Relaxed structures from a DFT study of an O vacancy in amorphous In-Zn oxide (In:Zn = 1:2)

They can include metastable forms and reference structures, such as a clean host or a free molecule. Learned potentials proposed many of the starting structures, and made any amorphous part.

A periodic cell (In24O83Zn48, charge +2), relaxed in r2SCAN:
155
Lattice="12.4766 0 0 0 12.4766 0 0 0 12.4766" pbc="T T T"
O 8.729 0.602 0.213
O 9.603 9.127 0.236
O 2.696 9.829 0.189
O 11.229 11.474 0.192
In 0.748 10.568 0.507
In 6.625 12.455 0.557
O 11.74 6.455 0.665
O 11.704 2.128 0.844
In 7.382 9.133 0.757
O 8.928 6.524 1.024
Zn 9.396 2.26 1.148
Zn 10.318 5.192 1.105
O 1.524 4.477 1.226
O 5.244 9.278 1.155
O 4.518 12.183 1.244
Zn 10.802 8.096 1.438
O 4.442 3.092 1.636
In 7.297 5.394 1.609
O 5.381 6.112 1.585
In 9.694 11.637 1.568
In 3.49 5.083 1.701
O 2.809 7.133 1.726
O 0.157 8.904 1.669
Zn 3.716 10.469 1.734
Zn 0.821 6.929 1.773
O 7.806 10.878 1.943
O 8.126 3.552 2.106
In 0.026 3.504 2.179
O 0.992 11.685 2.41
O 6.698 1.029 2.557
Zn 6.164 2.887 2.605
In 4.899 7.86 2.641
O 9.959 1.022 2.673
O 7.12 8.149 2.779
O 10.871 4.581 2.869
Zn 3.064 2.369 3.062
In 11.972 0.443 3.166
Zn 5.183 12.471 3.192
O 1.014 2.084 3.302
O 10.848 10.988 3.348
O 10.625 7.906 3.383
Zn 12.095 9.448 3.493
O 3.291 9.826 3.579
Zn 7.268 10.003 3.637
Zn 8.232 1.055 3.707
O 3.126 4.259 3.705
O 0.781 6.661 3.708
Zn 9.113 4.062 3.761
Zn 8.724 7.616 3.819
O 3.535 0.689 3.946
Zn 2.215 11.588 3.887
O 6.267 4.204 4.018
Zn 2.215 8.086 4.102
O 4.068 7.047 4.357
O 5.935 11.082 4.438
Zn 1.611 5.098 4.494
In 11.273 6.18 4.479
Zn 4.71 5.09 4.631
O 9.068 5.841 4.682
O 8.679 2.619 4.923
Zn 9.706 10.827 4.904
O 8.532 9.246 4.964
O 0.753 9.176 5.134
O 11.766 1.016 5.248
Zn 0.644 2.488 5.211
O 12.331 4.325 5.22
Zn 4.484 10.12 5.235
O 8.545 12.355 5.264
Zn 6.787 3.078 5.556
Zn 9.908 1.378 5.733
O 1.791 11.864 5.824
O 5.835 1.45 5.881
In 3.794 0.964 6.051
O 2.312 2.505 6.226
O 2.112 5.825 6.193
Zn 11.589 9.001 6.437
In 6.715 12.072 6.401
Zn 12.365 12.051 6.444
Zn 8.393 5.445 6.467
Zn 3.826 6.907 6.468
O 11.281 7.107 6.495
O 3.697 8.905 6.484
O 4.674 5.091 6.628
O 10.857 10.777 6.565
O 4.612 11.556 6.722
Zn 8.293 8.876 6.809
In 1.916 10.03 6.857
Zn 2.956 4.204 7.003
Zn 11.685 4.17 7.025
O 7.305 3.99 7.211
In 0.918 6.889 7.423
O 9.881 4.535 7.539
O 7.926 10.616 7.508
O 8.286 7.175 7.613
O 9.794 1.193 7.664
Zn 1.522 1.422 7.824
Zn 9.585 11.687 7.838
Zn 8.797 2.925 7.989
O 0.461 8.854 7.975
O 0.066 2.71 8.054
O 3.369 1.137 8.294
Zn 5.763 4.572 8.254
O 2.915 7.242 8.355
O 0.352 12.394 8.37
O 12.282 5.532 8.484
In 10.255 6.399 8.534
Zn 3.976 8.843 8.563
Zn 11.402 1.278 8.786
O 2.677 10.448 8.804
In 4.34 11.823 8.824
O 6.417 12.416 8.786
O 2.711 4.275 8.984
Zn 0.801 4.049 9.255
O 5.697 9.296 9.347
Zn 3.6 2.594 9.539
O 5.538 6.085 9.467
In 7.045 7.502 9.465
O 5.444 3.194 9.675
In 7.404 10.68 9.663
Zn 6.492 1.552 9.809
O 8.347 2.396 9.839
Zn 0.42 8.388 9.922
Zn 1.206 11.359 9.889
O 9.376 11.665 9.855
O 8.66 5.901 10.027
In 3.388 6.111 10.035
O 8.749 8.955 9.951
O 11.079 7.305 10.318
O 11.131 1.451 10.654
Zn 9.245 0.91 10.843
O 12.454 10.024 10.78
In 8.105 4.115 10.926
O 1.528 7.109 10.914
O 4.257 11.639 10.856
In 10.39 10.222 11.003
O 0.348 4.217 11.101
Zn 12.385 6.116 11.347
O 4.199 7.735 11.301
O 3.12 2.191 11.441
In 9.227 7.349 11.49
In 4.772 9.753 11.513
Zn 11.344 3.134 11.565
O 7.066 7.641 11.726
O 6.803 10.679 11.749
O 1.393 12.252 11.693
O 6.211 1.534 11.751
O 3.689 4.949 11.876
Zn 5.519 6.405 11.938
In 5 3.178 11.989
Zn 2.013 3.696 11.982
Zn 3.296 0.298 12.1
Zn 12.22 0.669 12.099
O 6.585 4.652 12.177
O 9.705 3.832 12.274
Zn 2.578 7.897 12.408

A periodic cell (In24O83Zn48, charge +2), relaxed in HSE06:
155
Lattice="12.4766 0 0 0 12.4766 0 0 0 12.4766" pbc="T T T"
O 8.721 0.609 0.222
O 9.6 9.114 0.215
O 2.68 9.828 0.205
O 11.213 11.465 0.208
In 0.747 10.583 0.526
In 6.622 12.455 0.565
O 11.774 6.453 0.675
In 7.38 9.133 0.744
O 11.695 2.135 0.839
O 8.952 6.52 0.981
Zn 10.343 5.2 1.11
Zn 9.39 2.271 1.151
O 1.555 4.393 1.237
O 5.241 9.247 1.153
O 4.533 12.156 1.251
Zn 10.806 8.09 1.425
In 7.32 5.401 1.507
O 4.451 3.099 1.621
O 5.401 6.073 1.565
In 9.687 11.659 1.58
In 3.494 5.068 1.679
O 2.817 7.102 1.693
O 0.146 8.924 1.667
Zn 3.724 10.441 1.74
Zn 0.83 6.969 1.798
O 7.816 10.868 1.926
O 8.119 3.591 2.1
In 0.023 3.486 2.174
O 0.964 11.7 2.428
O 6.7 1.038 2.557
Zn 6.164 2.905 2.608
In 4.931 7.807 2.609
O 9.963 1.025 2.676
O 7.131 8.143 2.757
O 10.887 4.574 2.868
Zn 3.05 2.386 3.069
Zn 5.184 0.001 3.192
In 11.955 0.439 3.196
O 0.99 2.081 3.309
O 10.628 7.894 3.375
O 10.827 10.996 3.356
Zn 12.08 9.456 3.49
O 3.269 9.865 3.593
Zn 7.26 9.995 3.619
Zn 8.228 1.062 3.715
O 3.129 4.278 3.692
O 0.788 6.691 3.723
Zn 9.097 4.078 3.763
Zn 8.729 7.616 3.826
Zn 2.205 11.613 3.899
O 3.542 0.708 3.96
O 6.252 4.163 4.061
Zn 2.235 8.118 4.128
O 4.092 7.069 4.336
O 5.939 11.077 4.439
Zn 1.621 5.126 4.49
In 11.282 6.184 4.479
Zn 4.714 5.09 4.636
O 9.086 5.844 4.692
O 8.688 2.62 4.923
Zn 9.693 10.826 4.922
O 8.516 9.244 4.962
O 0.746 9.198 5.137
Zn 0.643 2.494 5.214
O 12.343 4.339 5.221
Zn 4.472 10.128 5.227
O 11.76 1.015 5.259
O 8.534 12.356 5.271
Zn 6.794 3.063 5.584
Zn 9.897 1.37 5.745
O 1.773 11.859 5.842
O 5.843 1.433 5.917
In 3.811 0.972 6.058
O 2.325 2.502 6.22
O 2.119 5.841 6.193
Zn 11.615 8.997 6.442
In 6.704 12.054 6.394
Zn 8.404 5.452 6.481
Zn 3.834 6.909 6.473
O 11.293 7.101 6.496
O 3.683 8.905 6.478
Zn 12.345 12.041 6.454
O 4.674 5.098 6.636
O 10.84 10.763 6.581
O 4.606 11.559 6.721
Zn 8.275 8.885 6.809
In 1.924 10.034 6.856
Zn 2.955 4.212 7.002
Zn 11.693 4.19 7.026
O 7.315 3.998 7.225
In 0.931 6.89 7.426
O 7.908 10.625 7.511
O 9.892 4.543 7.558
O 8.292 7.186 7.623
O 9.797 1.193 7.675
Zn 1.524 1.41 7.805
Zn 9.568 11.688 7.852
O 0.078 2.719 8.043
Zn 8.801 2.93 8
O 0.485 8.844 7.97
O 3.369 1.134 8.291
Zn 5.765 4.575 8.266
O 2.925 7.238 8.356
O 0.348 12.401 8.373
O 12.293 5.549 8.48
In 10.263 6.4 8.532
Zn 3.968 8.85 8.571
Zn 11.415 1.295 8.785
O 2.677 10.454 8.792
In 4.331 11.829 8.821
O 6.399 12.399 8.811
O 2.71 4.278 8.983
Zn 0.8 4.059 9.25
O 5.71 9.28 9.336
Zn 3.6 2.595 9.535
O 5.547 6.091 9.492
In 7.047 7.508 9.464
O 5.439 3.184 9.671
In 7.387 10.673 9.669
Zn 6.49 1.549 9.82
O 8.343 2.401 9.85
Zn 0.392 8.391 9.925
Zn 1.191 11.354 9.891
O 9.355 11.653 9.874
O 8.668 5.905 10.022
In 3.378 6.112 10.027
O 8.73 8.958 9.952
O 11.072 7.292 10.309
O 11.129 1.449 10.654
Zn 9.247 0.908 10.848
O 12.424 10.029 10.774
O 4.231 11.604 10.842
In 8.14 4.124 10.912
O 1.527 7.114 10.899
In 10.377 10.236 11.022
O 0.352 4.211 11.097
O 4.197 7.751 11.274
O 3.133 2.18 11.436
Zn 12.399 6.115 11.352
In 9.224 7.362 11.466
In 4.773 9.75 11.521
Zn 11.349 3.129 11.568
O 7.069 7.63 11.732
O 1.379 12.243 11.708
O 6.183 1.509 11.756
O 6.786 10.673 11.754
O 3.7 4.947 11.854
Zn 5.513 6.385 11.874
In 5.002 3.168 11.98
Zn 2.02 3.678 11.973
Zn 3.3 0.282 12.09
Zn 12.2 0.659 12.108
O 6.596 4.628 12.129
O 9.712 3.843 12.272
Zn 2.589 7.902 12.39

A periodic cell (In24O83Zn48, charge +2), relaxed in r2SCAN:
155
Lattice="12.4766 0 0 0 12.4766 0 0 0 12.4766" pbc="T T T"
O 2.666 9.852 0.244
O 11.202 11.542 0.239
O 8.712 0.676 0.256
O 9.599 9.172 0.261
In 6.62 0.026 0.614
In 0.726 10.631 0.572
O 11.86 6.48 0.786
In 7.391 9.155 0.786
O 11.714 2.176 0.916
O 9.017 6.576 0.97
Zn 10.382 5.236 1.141
Zn 9.361 2.345 1.193
O 1.594 4.411 1.268
O 5.231 9.31 1.256
O 4.504 12.181 1.266
In 7.333 5.508 1.488
O 5.399 6.151 1.523
Zn 10.783 8.092 1.451
O 4.465 3.137 1.644
In 9.652 11.716 1.61
In 3.523 5.11 1.714
O 2.854 7.151 1.7
O 0.098 8.997 1.731
Zn 3.661 10.495 1.814
Zn 0.89 7.136 1.916
O 7.771 10.923 1.97
O 8.095 3.67 2.112
In 0.032 3.581 2.24
O 0.933 11.798 2.435
O 6.673 1.067 2.6
Zn 6.172 2.95 2.622
O 9.906 1.122 2.706
In 4.912 7.83 2.686
O 7.175 8.148 2.744
O 10.855 4.632 2.926
Zn 3.064 2.46 3.133
Zn 5.158 0.02 3.228
In 11.918 0.556 3.174
O 1.013 2.154 3.357
O 10.602 7.921 3.405
O 10.752 11.1 3.378
Zn 11.938 9.544 3.521
O 3.133 9.951 3.589
Zn 7.226 10.009 3.643
O 3.179 4.357 3.747
Zn 8.196 1.105 3.763
Zn 9.015 4.13 3.809
O 0.838 6.877 3.865
Zn 8.709 7.638 3.866
Zn 2.132 11.708 3.934
O 3.522 0.748 3.975
O 6.305 4.086 4.151
Zn 1.996 8.446 4.407
Zn 1.676 5.241 4.512
In 11.272 6.228 4.528
O 4.525 7.033 4.512
O 5.86 11.047 4.457
Zn 4.845 5.11 4.716
O 9.062 5.884 4.746
O 8.678 2.654 4.979
O 8.496 9.284 4.982
Zn 9.653 10.881 4.961
O 12.381 4.414 5.228
O 0.472 9.52 5.21
Zn 4.36 10.105 5.223
O 11.756 1.067 5.277
Zn 0.649 2.548 5.255
O 8.486 12.397 5.309
Zn 6.779 2.995 5.685
Zn 9.896 1.404 5.773
O 1.807 11.97 5.917
O 5.79 1.388 5.989
In 3.749 0.915 6.1
O 3.161 8.825 6.062
O 2.315 2.517 6.268
O 2.144 5.849 6.255
In 6.666 12.008 6.428
Zn 12.32 12.053 6.43
Zn 8.368 5.454 6.514
Zn 3.848 6.962 6.467
Zn 11.511 9.065 6.531
O 11.272 7.158 6.552
O 10.775 10.848 6.639
O 4.686 5.105 6.727
Zn 8.265 8.893 6.824
O 4.555 11.438 6.764
Zn 2.976 4.208 7.009
Zn 11.707 4.206 7.025
In 1.868 10.15 7.021
O 7.311 3.997 7.29
In 0.952 6.946 7.451
O 7.907 10.624 7.545
O 9.901 4.556 7.556
O 8.265 7.199 7.633
O 9.798 1.224 7.705
Zn 1.499 1.408 7.824
Zn 9.53 11.739 7.895
Zn 8.824 2.946 8.024
O 0.434 8.881 8.043
O 0.049 2.712 8.06
O 3.34 1.074 8.329
Zn 5.755 4.582 8.321
O 2.994 7.287 8.353
O 0.35 12.365 8.401
O 12.315 5.559 8.481
In 10.282 6.418 8.543
Zn 11.409 1.274 8.822
O 6.403 12.422 8.819
In 4.359 11.777 8.863
O 2.68 4.235 8.999
O 2.679 10.409 8.951
Zn 3.858 8.773 9.181
Zn 0.763 4.046 9.275
O 5.739 9.332 9.31
Zn 3.586 2.549 9.542
In 7.031 7.545 9.455
O 5.535 6.091 9.592
O 5.412 3.187 9.698
In 7.39 10.694 9.707
Zn 6.49 1.563 9.836
O 8.343 2.419 9.87
O 9.34 11.716 9.911
O 8.666 5.948 10.015
In 3.331 6.036 10.004
Zn 0.351 8.403 9.982
O 8.772 8.996 9.977
Zn 1.186 11.399 9.974
O 11.104 7.28 10.367
O 11.141 1.481 10.693
Zn 9.244 0.96 10.891
In 8.159 4.16 10.919
O 1.541 7.115 10.901
O 12.439 10.05 10.852
O 4.246 11.702 10.9
O 0.363 4.239 11.133
O 4.15 7.927 11.147
In 10.378 10.303 11.064
Zn 12.422 6.133 11.447
O 3.133 2.222 11.463
In 9.227 7.416 11.464
Zn 11.362 3.157 11.618
O 7.046 7.662 11.749
In 4.76 9.89 11.7
O 6.191 1.54 11.773
Zn 5.482 6.424 11.812
O 6.798 10.713 11.803
O 1.387 12.299 11.754
O 3.717 5.018 11.868
In 5.018 3.213 11.991
Zn 2.018 3.687 12.016
O 6.609 4.672 12.132
Zn 3.294 0.355 12.157
Zn 12.217 0.722 12.167
O 9.729 3.885 12.308
Zn 2.595 7.919 12.384

A periodic cell (In24O83Zn48, charge +2), relaxed in HSE06:
155
Lattice="12.4766 0 0 0 12.4766 0 0 0 12.4766" pbc="T T T"
O 9.594 9.155 0.244
O 11.183 11.528 0.247
O 8.702 0.679 0.258
O 2.648 9.849 0.276
In 6.619 0.023 0.617
In 0.718 10.643 0.59
O 11.877 6.483 0.779
In 7.385 9.152 0.768
O 11.711 2.185 0.899
O 9.024 6.563 0.939
Zn 10.396 5.245 1.146
Zn 9.357 2.352 1.187
O 1.615 4.358 1.284
O 5.225 9.289 1.282
O 4.512 12.146 1.264
In 7.349 5.498 1.425
Zn 10.789 8.089 1.439
O 5.419 6.12 1.518
O 4.471 3.151 1.629
In 9.644 11.731 1.612
In 3.526 5.104 1.702
O 2.859 7.13 1.685
O 0.093 9.009 1.729
Zn 3.654 10.467 1.846
Zn 0.894 7.15 1.926
O 7.778 10.916 1.943
O 8.095 3.691 2.109
In 0.031 3.559 2.227
O 0.903 11.81 2.454
O 6.672 1.066 2.595
Zn 6.17 2.955 2.618
O 9.914 1.121 2.699
In 4.965 7.785 2.679
O 7.194 8.15 2.722
O 10.881 4.626 2.919
Zn 3.047 2.48 3.144
Zn 5.154 0.022 3.223
In 11.897 0.545 3.205
O 0.986 2.15 3.365
O 10.605 7.907 3.397
O 10.722 11.103 3.382
Zn 11.913 9.55 3.515
O 3.106 9.993 3.62
Zn 7.225 10.007 3.622
O 3.179 4.378 3.736
Zn 8.197 1.11 3.761
Zn 9.017 4.132 3.808
O 0.835 6.894 3.871
Zn 8.715 7.638 3.872
O 3.527 0.767 3.984
Zn 2.117 11.738 3.952
O 6.292 4.057 4.166
Zn 1.977 8.479 4.418
Zn 1.679 5.263 4.514
In 11.278 6.23 4.529
O 4.58 7.047 4.513
O 5.863 11.042 4.454
Zn 4.853 5.11 4.72
O 9.08 5.88 4.749
O 8.687 2.65 4.974
O 8.48 9.28 4.981
Zn 9.639 10.876 4.98
O 12.383 4.425 5.233
O 0.457 9.549 5.203
Zn 4.354 10.111 5.223
O 11.748 1.056 5.288
Zn 0.64 2.552 5.258
O 8.474 12.397 5.306
Zn 6.787 2.988 5.696
Zn 9.882 1.39 5.786
O 1.799 11.967 5.946
O 5.797 1.377 6.013
In 3.763 0.926 6.102
O 3.155 8.822 6.062
O 2.324 2.512 6.256
O 2.147 5.859 6.258
In 6.657 11.998 6.415
Zn 12.304 12.034 6.439
Zn 8.386 5.461 6.526
Zn 3.857 6.961 6.466
Zn 11.537 9.062 6.538
O 11.287 7.152 6.554
O 4.684 5.1 6.73
O 10.758 10.833 6.655
Zn 8.233 8.906 6.827
O 4.551 11.449 6.761
Zn 2.972 4.211 7.009
Zn 11.715 4.229 7.034
In 1.891 10.15 7.026
O 7.321 4.002 7.293
In 0.971 6.948 7.461
O 7.893 10.645 7.538
O 9.911 4.566 7.581
O 8.281 7.209 7.64
O 9.798 1.225 7.718
Zn 1.501 1.39 7.8
Zn 9.516 11.74 7.913
O 0.065 2.72 8.05
Zn 8.825 2.954 8.038
O 0.463 8.876 8.034
O 3.342 1.081 8.324
Zn 5.756 4.578 8.324
O 3.007 7.29 8.358
O 0.346 12.369 8.407
O 12.329 5.577 8.483
In 10.292 6.425 8.54
Zn 11.423 1.291 8.817
O 2.693 10.41 8.941
In 4.348 11.791 8.858
O 6.383 12.403 8.852
O 2.683 4.244 9.001
Zn 3.895 8.777 9.186
O 5.791 9.284 9.218
Zn 0.767 4.055 9.27
In 7.04 7.535 9.448
Zn 3.586 2.555 9.543
O 5.535 6.097 9.598
O 5.409 3.18 9.699
In 7.367 10.673 9.706
Zn 6.486 1.558 9.854
O 8.336 2.426 9.884
O 9.315 11.698 9.928
O 8.674 5.95 10.013
In 3.332 6.041 9.993
Zn 0.342 8.409 9.983
O 8.767 8.998 9.984
Zn 1.176 11.391 9.977
O 11.098 7.277 10.355
O 11.137 1.481 10.689
O 12.412 10.054 10.845
Zn 9.245 0.953 10.888
In 8.184 4.168 10.914
O 1.551 7.122 10.89
O 4.209 11.681 10.886
O 0.365 4.239 11.128
O 4.165 7.977 11.137
In 10.363 10.3 11.071
Zn 12.434 6.139 11.438
In 9.226 7.419 11.449
O 3.139 2.226 11.463
Zn 11.366 3.155 11.614
O 6.157 1.52 11.786
Zn 5.485 6.419 11.781
O 7.055 7.649 11.753
In 4.721 9.922 11.759
O 6.76 10.698 11.802
O 1.372 12.288 11.77
O 3.726 5.031 11.851
In 5.019 3.212 11.984
Zn 2.022 3.692 12.011
Zn 3.291 0.357 12.149
O 6.619 4.651 12.103
Zn 12.193 0.708 12.169
O 9.735 3.893 12.302
Zn 2.612 7.917 12.376

A periodic cell (In24O83Zn48, charge +2), relaxed in r2SCAN:
155
Lattice="12.4766 0 0 0 12.4766 0 0 0 12.4766" pbc="T T T"
Zn 2.615 7.943 0.05
O 11.267 11.412 0.085
O 8.754 0.602 0.165
O 9.596 9.101 0.21
O 2.742 9.885 0.186
In 0.769 10.565 0.444
In 6.644 0.026 0.544
O 11.66 6.469 0.619
O 11.734 2.166 0.793
In 7.392 9.195 0.773
Zn 9.436 2.25 1.102
Zn 10.28 5.189 1.114
O 8.836 6.473 1.146
O 5.262 9.329 1.168
O 4.532 12.253 1.242
O 1.499 4.623 1.265
Zn 10.842 8.136 1.406
In 9.75 11.612 1.468
O 0.218 8.881 1.613
O 4.425 3.127 1.684
O 5.368 6.16 1.675
Zn 0.784 6.788 1.71
Zn 3.747 10.538 1.729
In 3.487 5.136 1.789
In 7.241 5.315 1.772
O 2.795 7.205 1.849
O 7.857 10.918 1.95
O 8.16 3.479 2.117
In 0.045 3.505 2.152
O 1.016 11.674 2.398
O 6.72 1.012 2.561
O 10.006 1.004 2.613
Zn 6.163 2.839 2.603
In 4.952 7.951 2.703
O 7.129 8.228 2.814
O 10.9 4.579 2.865
Zn 3.067 2.381 3.094
Zn 5.198 0.002 3.208
In 11.996 0.433 3.165
O 1.024 2.105 3.302
O 10.643 7.935 3.345
O 10.872 10.988 3.3
Zn 12.143 9.472 3.418
O 3.368 9.839 3.573
Zn 8.299 1.05 3.656
O 0.768 6.616 3.666
Zn 7.337 10.069 3.661
Zn 9.175 4.042 3.751
O 3.117 4.271 3.76
Zn 8.749 7.644 3.791
O 6.305 4.248 3.946
Zn 2.2 8.076 3.897
Zn 2.236 11.587 3.877
O 3.551 0.7 3.962
In 11.273 6.204 4.446
O 4.092 7.042 4.353
O 5.967 11.108 4.463
Zn 1.612 5.131 4.565
Zn 4.741 5.088 4.625
O 9.072 5.844 4.648
O 8.701 2.616 4.91
Zn 9.742 10.85 4.869
O 0.819 9.193 5.031
O 8.584 9.259 4.979
O 11.78 1.039 5.24
Zn 0.63 2.53 5.214
Zn 4.523 10.13 5.248
O 8.562 12.366 5.235
O 12.332 4.361 5.279
Zn 6.825 3.084 5.517
Zn 9.914 1.371 5.742
O 1.826 11.874 5.815
O 5.836 1.477 5.872
In 3.791 0.98 6.07
O 2.31 2.54 6.238
O 2.106 5.898 6.268
Zn 11.614 9.052 6.321
Zn 8.415 5.478 6.45
Zn 3.823 6.938 6.378
O 11.29 7.157 6.417
In 6.736 12.105 6.406
Zn 12.411 12.088 6.446
O 3.78 8.891 6.525
O 10.892 10.829 6.522
O 4.647 5.121 6.602
O 4.613 11.57 6.739
Zn 8.319 8.9 6.826
In 1.966 10.024 6.796
Zn 2.941 4.244 7.031
Zn 11.651 4.251 7.071
O 7.298 4.016 7.171
In 0.802 6.952 7.395
O 7.943 10.653 7.5
O 9.853 4.583 7.59
O 8.292 7.186 7.614
O 9.789 1.216 7.668
Zn 9.638 11.684 7.842
Zn 1.538 1.53 7.86
O 0.462 8.962 7.866
Zn 8.773 2.958 8.011
O 0.081 2.818 8.094
Zn 5.767 4.624 8.219
O 3.387 1.181 8.323
O 0.364 0.02 8.354
Zn 4.053 8.834 8.533
O 12.199 5.658 8.567
In 10.149 6.444 8.639
O 2.674 7.459 8.566
Zn 11.401 1.366 8.761
O 2.645 10.437 8.821
In 4.335 11.83 8.839
O 6.423 12.441 8.805
O 2.71 4.352 9.015
Zn 0.787 4.177 9.29
O 5.426 6.228 9.269
O 5.679 9.366 9.387
In 7.008 7.527 9.496
Zn 3.618 2.662 9.559
O 5.471 3.273 9.688
Zn 1.224 8.644 9.748
In 7.446 10.71 9.671
Zn 6.473 1.581 9.824
O 8.348 2.367 9.844
O 9.498 11.561 9.846
O 8.649 8.929 9.912
Zn 1.167 11.481 9.865
O 8.53 5.859 10.074
In 3.393 6.182 10.083
O 10.867 7.429 10.412
O 11.144 1.516 10.633
O 0.136 9.959 10.702
Zn 9.306 0.833 10.792
In 10.509 9.918 10.844
O 4.263 11.703 10.87
In 8.028 4.044 10.988
O 1.57 7.18 11.037
O 0.321 4.378 11.128
Zn 12.321 6.354 11.248
O 4.221 7.765 11.371
O 3.089 2.286 11.462
Zn 11.362 3.208 11.534
In 4.785 9.803 11.518
In 9.108 7.239 11.616
O 1.397 12.304 11.677
O 6.229 1.627 11.779
O 7.02 7.683 11.768
O 6.81 10.73 11.754
O 3.693 5.021 11.94
In 4.966 3.231 12.036
Zn 1.989 3.845 11.983
Zn 3.283 0.364 12.095
Zn 12.19 0.67 12.064
Zn 5.503 6.467 12.109
O 9.696 3.842 12.263
O 6.553 4.69 12.258

A periodic cell (In24O83Zn48, charge +2), relaxed in HSE06:
155
Lattice="12.4766 0 0 0 12.4766 0 0 0 12.4766" pbc="T T T"
O 8.729 0.64 0.223
O 9.609 9.144 0.216
O 2.688 9.858 0.207
O 11.221 11.496 0.208
In 0.755 10.614 0.527
In 6.632 0.007 0.565
O 11.785 6.485 0.675
In 7.39 9.162 0.745
O 11.704 2.166 0.84
O 8.963 6.549 0.978
Zn 10.355 5.231 1.109
Zn 9.4 2.302 1.151
O 1.565 4.421 1.237
O 5.251 9.276 1.154
O 4.543 12.184 1.252
Zn 10.815 8.121 1.425
In 7.332 5.431 1.505
O 4.46 3.129 1.621
O 5.411 6.102 1.565
In 9.696 11.69 1.581
In 3.502 5.097 1.68
O 2.828 7.131 1.693
O 0.156 8.956 1.668
Zn 3.733 10.47 1.742
Zn 0.84 7.001 1.799
O 7.826 10.898 1.926
O 8.127 3.621 2.101
In 0.032 3.516 2.175
O 0.972 11.731 2.429
O 6.709 1.067 2.558
Zn 6.172 2.935 2.608
In 4.941 7.836 2.61
O 9.972 1.056 2.677
O 7.141 8.172 2.757
O 10.897 4.604 2.868
Zn 3.058 2.417 3.071
Zn 5.193 0.03 3.193
In 11.963 0.469 3.198
O 0.999 2.112 3.312
O 10.637 7.924 3.375
O 10.835 11.026 3.357
Zn 12.089 9.487 3.491
O 3.278 9.896 3.595
Zn 7.269 10.025 3.619
Zn 8.238 1.093 3.716
O 3.138 4.309 3.693
O 0.798 6.724 3.724
Zn 9.107 4.108 3.763
Zn 8.739 7.646 3.827
Zn 2.213 11.644 3.9
O 3.551 0.738 3.961
O 6.258 4.189 4.064
Zn 2.243 8.15 4.13
O 4.102 7.099 4.338
O 5.948 11.107 4.439
Zn 1.629 5.158 4.49
In 11.291 6.215 4.479
Zn 4.722 5.12 4.637
O 9.095 5.874 4.692
O 8.697 2.652 4.924
Zn 9.702 10.857 4.923
O 8.525 9.274 4.962
O 0.754 9.23 5.138
Zn 0.65 2.526 5.216
O 12.352 4.371 5.222
Zn 4.481 10.158 5.229
O 11.769 1.046 5.261
O 8.542 12.387 5.272
Zn 6.803 3.092 5.586
Zn 9.905 1.401 5.746
O 1.783 11.892 5.844
O 5.851 1.462 5.922
In 3.818 1.001 6.059
O 2.334 2.532 6.221
O 2.128 5.872 6.194
Zn 11.624 9.029 6.443
In 6.713 12.084 6.395
Zn 8.412 5.482 6.482
Zn 3.842 6.939 6.474
O 11.301 7.133 6.496
O 3.691 8.935 6.478
Zn 12.354 12.071 6.455
O 4.683 5.129 6.637
O 10.849 10.794 6.581
O 4.615 11.588 6.722
Zn 8.283 8.916 6.808
In 1.933 10.066 6.857
Zn 2.963 4.242 7.003
Zn 11.702 4.221 7.027
O 7.324 4.028 7.227
In 0.939 6.92 7.426
O 7.917 10.656 7.511
O 9.9 4.574 7.559
O 8.299 7.217 7.622
O 9.805 1.224 7.676
Zn 1.532 1.441 7.805
Zn 9.578 11.719 7.854
O 0.087 2.749 8.043
Zn 8.81 2.961 8.002
O 0.494 8.875 7.97
O 3.377 1.163 8.292
Zn 5.774 4.605 8.267
O 2.934 7.268 8.357
O 0.356 12.431 8.374
O 12.302 5.58 8.48
In 10.272 6.431 8.531
Zn 3.977 8.881 8.571
Zn 11.424 1.326 8.786
O 2.686 10.485 8.792
In 4.34 11.859 8.822
O 6.407 12.429 8.812
O 2.718 4.308 8.984
Zn 0.808 4.09 9.25
O 5.719 9.31 9.337
Zn 3.609 2.625 9.535
O 5.556 6.12 9.494
In 7.055 7.537 9.463
O 5.447 3.214 9.672
In 7.396 10.703 9.669
Zn 6.5 1.58 9.82
O 8.352 2.432 9.851
Zn 0.402 8.422 9.926
Zn 1.2 11.385 9.892
O 9.363 11.683 9.875
O 8.676 5.936 10.02
In 3.387 6.142 10.028
O 8.738 8.987 9.952
O 11.081 7.322 10.309
O 11.137 1.481 10.655
Zn 9.256 0.938 10.849
O 12.432 10.06 10.775
O 4.239 11.632 10.844
In 8.151 4.156 10.912
O 1.536 7.144 10.9
In 10.386 10.266 11.022
O 0.361 4.242 11.097
O 4.206 7.781 11.275
O 3.141 2.21 11.435
Zn 12.408 6.146 11.352
In 9.234 7.393 11.465
In 4.783 9.779 11.522
Zn 11.358 3.16 11.568
O 7.078 7.659 11.733
O 1.387 12.274 11.709
O 6.19 1.537 11.756
O 6.795 10.702 11.755
O 3.71 4.977 11.854
Zn 5.522 6.414 11.876
In 5.011 3.197 11.98
Zn 2.028 3.709 11.972
Zn 3.309 0.312 12.091
Zn 12.208 0.69 12.108
O 6.605 4.657 12.128
O 9.722 3.874 12.273
Zn 2.598 7.932 12.39
